Relaxed structures from a DFT study of one K atom on free-standing monolayer h-BN with a six-atom hole (one ring)

They can include metastable forms and reference structures, such as a clean host or a free molecule. Learned potentials proposed many of the starting structures, and made any amorphous part.

A slab (B33KN33, net moment 1 μB), relaxed in r2SCAN+rVV10:
67
Lattice="14.9964 0 0 -7.4982 12.9873 0 0 0 14" pbc="T T F"
N 3.763 0.727 6.921
N 6.252 0.723 6.901
N 8.737 0.719 6.888
N 11.222 0.698 6.878
B 5.002 1.442 6.907
B 7.484 1.442 6.892
B 9.945 1.45 6.881
B 2.57 1.486 6.927
B 12.149 1.654 6.872
N -0.006 2.84 6.927
N 2.509 2.899 6.917
N 5.002 2.89 6.903
N 7.496 2.888 6.891
N 9.99 2.893 6.88
N 12.506 2.932 6.878
B -1.145 3.608 6.901
B 1.199 3.568 6.918
B 3.748 3.614 6.907
B 6.241 3.605 6.896
B 8.731 3.612 6.887
B 11.219 3.652 6.881
N 1.249 5.047 6.905
N -1.242 5.063 6.893
N 3.75 5.056 6.903
N 6.247 5.051 6.897
N 8.748 5.053 6.891
N 11.248 5.067 6.887
B -2.476 5.783 6.89
B 0.013 5.777 6.898
B 2.488 5.767 6.902
B 4.988 5.763 6.9
B 7.492 5.758 6.896
B 9.998 5.775 6.892
N -2.492 7.222 6.894
N 0.006 7.223 6.897
N 2.499 7.219 6.899
N 4.989 7.21 6.902
N 7.498 7.208 6.901
N 10.01 7.211 6.899
B -1.238 7.945 6.897
B 1.25 7.941 6.898
B 3.736 7.948 6.9
B 6.226 7.891 6.902
B 8.77 7.893 6.903
B -3.73 7.955 6.9
N -3.736 9.384 6.909
N -1.242 9.384 6.9
N 1.25 9.382 6.897
N 3.748 9.387 6.901
N 6.214 9.373 6.904
N 8.79 9.368 6.91
B 7.505 9.698 6.902
B -2.491 10.113 6.907
B 0.002 10.102 6.898
B 2.495 10.1 6.897
B -4.948 10.195 6.923
B 4.963 10.189 6.907
N -2.504 11.549 6.913
N 0.001 11.546 6.897
N 2.504 11.542 6.893
N -5.043 11.565 6.946
N 5.051 11.576 6.915
B -3.81 12.244 6.928
B 3.805 12.194 6.896
B -1.261 12.262 6.903
B 1.251 12.252 6.892
K 0.074 0.045 7.128

A slab (B33KN33, net moment 1 μB), relaxed in r2SCAN+rVV10:
67
Lattice="14.9964 0 0 -7.4982 12.9873 0 0 0 14" pbc="T T F"
N 3.781 0.689 6.992
N 6.259 0.711 7.001
N 8.735 0.711 7.005
N 11.213 0.689 7.004
B 5.048 1.444 7
B 7.497 1.439 7.008
B 9.945 1.444 7.009
B 2.853 1.638 6.989
B 12.14 1.638 7.004
N -0.001 2.824 6.996
N 2.488 2.918 6.99
N 5.006 2.888 7.003
N 7.497 2.884 7.013
N 9.988 2.888 7.015
N 12.505 2.918 7.009
B -1.159 3.594 6.998
B 1.156 3.594 6.989
B 3.778 3.648 6.996
B 6.258 3.618 7.008
B 8.736 3.618 7.014
B 11.216 3.648 7.011
N -1.245 5.047 6.99
N 1.243 5.047 6.983
N 6.248 5.05 7.003
N 8.746 5.05 7.009
N 3.749 5.06 6.992
N 11.244 5.06 7.005
B -2.486 5.776 6.994
B -0.001 5.775 6.982
B 2.484 5.776 6.982
B 5.002 5.784 6.993
B 7.497 5.778 7.001
B 9.992 5.784 7.003
N -2.5 7.212 6.986
N -0.001 7.213 6.976
N 2.497 7.212 6.975
N 4.995 7.209 6.983
N 7.497 7.208 6.988
N 9.999 7.209 6.994
B -3.751 7.947 6.986
B -1.249 7.933 6.979
B 1.247 7.933 6.974
B 3.748 7.947 6.976
B 6.243 7.932 6.979
B 8.75 7.932 6.985
N -3.755 9.38 6.981
N -1.249 9.369 6.978
N 1.246 9.369 6.974
N 3.752 9.38 6.973
N 6.243 9.363 6.968
N 8.751 9.363 6.972
B 7.497 10.016 6.959
B -2.505 10.086 6.981
B -0.001 10.085 6.978
B 2.502 10.086 6.977
B -5.01 10.163 6.98
B 5.008 10.163 6.976
N -2.496 11.529 6.985
N -0.001 11.532 6.986
N 2.493 11.529 6.985
N -5.039 11.57 6.988
N 5.036 11.57 6.991
B -3.804 12.173 6.988
B -1.255 12.238 6.99
B 1.253 12.238 6.992
B 3.801 12.173 6.993
K 7.497 12.901 7.041
